Relaxed structures: Im-3m K(100) on Cm AlGa3N4(010) [wurtzite (11-20)]

2 cells of K(100) on 1 of AlGa3N4(010), with [001] along [001]; the film is strained by +3.2% and −3.1% in the plane and +0.3% along its normal. The learned potential PET-MAD placed the film on the substrate, for up to three pairs of terminations. DFT then relaxed up to 6 Å on each side of the interface, with the rest of the substrate held and the rest of the film rigid, and the same atoms of each slab alone.

The interface (Al12Ga36K10N48), relaxed in r2SCAN+rVV10:
106
Lattice="5.4754 0 0 0.0009 10.2742 0 0 0 43.2" pbc="T T F"
N 0.877 0.645 6.921
N 2.756 3.216 7.029
N 0.904 5.853 6.963
N 2.712 8.364 6.977
Ga 1.083 2.449 7.186
Ga 2.538 5.029 7.171
Al 1.093 7.612 7.205
Ga 2.558 10.172 7.174
Ga 5.45 0.002 8.49
N 3.646 0.691 8.53
Al 3.665 2.589 8.522
N 5.436 3.203 8.54
Ga 5.462 5.155 8.49
N 3.65 5.781 8.532
Ga 3.67 7.72 8.501
N 0.036 8.324 8.555
Ga 2.737 0.014 10.147
N 0.9 0.633 10.11
Ga 0.919 2.582 10.148
N 2.783 3.173 10.129
Ga 2.731 5.136 10.141
N 0.909 5.814 10.115
Al 0.922 7.716 10.147
N 2.714 8.336 10.123
N 3.658 0.689 11.704
Al 3.653 2.587 11.704
N 5.441 3.205 11.704
Ga 0.01 5.158 11.704
N 3.652 5.774 11.704
Ga 3.652 7.718 11.704
N 0.042 8.312 11.704
Ga 0.001 10.273 11.704
Ga 2.747 0.021 13.285
N 0.914 0.637 13.285
Ga 0.914 2.581 13.285
N 2.779 3.175 13.285
Ga 2.738 5.136 13.285
N 0.921 5.827 13.285
Al 0.916 7.724 13.285
N 2.704 8.342 13.285
N 3.658 0.689 14.865
Al 3.653 2.587 14.865
N 5.441 3.205 14.865
Ga 0.01 5.158 14.865
N 3.652 5.774 14.865
Ga 3.652 7.718 14.865
N 0.042 8.312 14.865
Ga 0.001 10.273 14.865
Ga 2.747 0.021 16.446
N 0.914 0.637 16.446
Ga 0.914 2.581 16.446
N 2.779 3.175 16.446
Ga 2.738 5.136 16.446
N 0.921 5.827 16.446
Al 0.916 7.724 16.446
N 2.704 8.342 16.446
N 3.658 0.689 18.027
Al 3.653 2.587 18.027
N 5.441 3.205 18.027
Ga 0.01 5.158 18.027
N 3.652 5.774 18.027
Ga 3.652 7.718 18.027
N 0.042 8.312 18.027
Ga 0.001 10.273 18.027
Ga 2.744 0.023 19.61
N 0.914 0.645 19.605
Ga 0.916 2.592 19.595
N 2.771 3.183 19.586
Ga 2.742 5.147 19.628
N 0.919 5.817 19.619
Al 0.92 7.71 19.599
N 2.707 8.347 19.605
Al 3.658 2.595 21.13
N 3.645 0.684 21.209
N 5.444 3.206 21.161
Ga 0.021 5.164 21.249
N 3.654 5.775 21.219
Ga 3.671 7.708 21.154
N 0.055 8.313 21.173
Ga 5.468 10.268 21.162
N 2.771 3.197 22.712
Ga 2.707 0.016 22.821
N 0.9 0.662 22.768
Ga 0.925 2.623 22.757
N 0.931 5.818 22.825
Al 0.953 7.694 22.759
N 2.725 8.344 22.778
Ga 2.75 5.16 22.873
Al 3.881 2.492 23.985
Ga 3.879 7.508 24.074
Ga 5.253 10.214 24.131
N 0.026 8.397 24.245
N 5.468 3.196 24.306
N 3.581 0.749 24.413
N 3.665 5.739 24.471
Ga 0.152 5.118 24.66
K 1.396 2.324 26.293
K 1.424 7.645 26.324
K 3.702 5.149 27.188
K 3.977 10.25 28.026
K 1.141 2.439 30.818
K 1.141 7.576 30.818
K 3.88 5.002 33.474
K 3.88 10.139 33.474
K 1.142 2.438 36.131
K 1.143 7.575 36.131

The strained slab of Im-3m K(100) alone (K10), relaxed in r2SCAN+rVV10:
10
Lattice="5.4754 0 0 0.0009 10.2742 0 0 0 24" pbc="T T F"
K 1.48 1.912 6.67
K 1.48 7.047 6.674
K 4.203 4.475 9.406
K 4.203 9.615 9.409
K 1.454 1.914 12.017
K 1.455 7.051 12.017
K 4.193 4.477 14.673
K 4.194 9.614 14.673
K 1.456 1.912 17.33
K 1.456 7.049 17.33
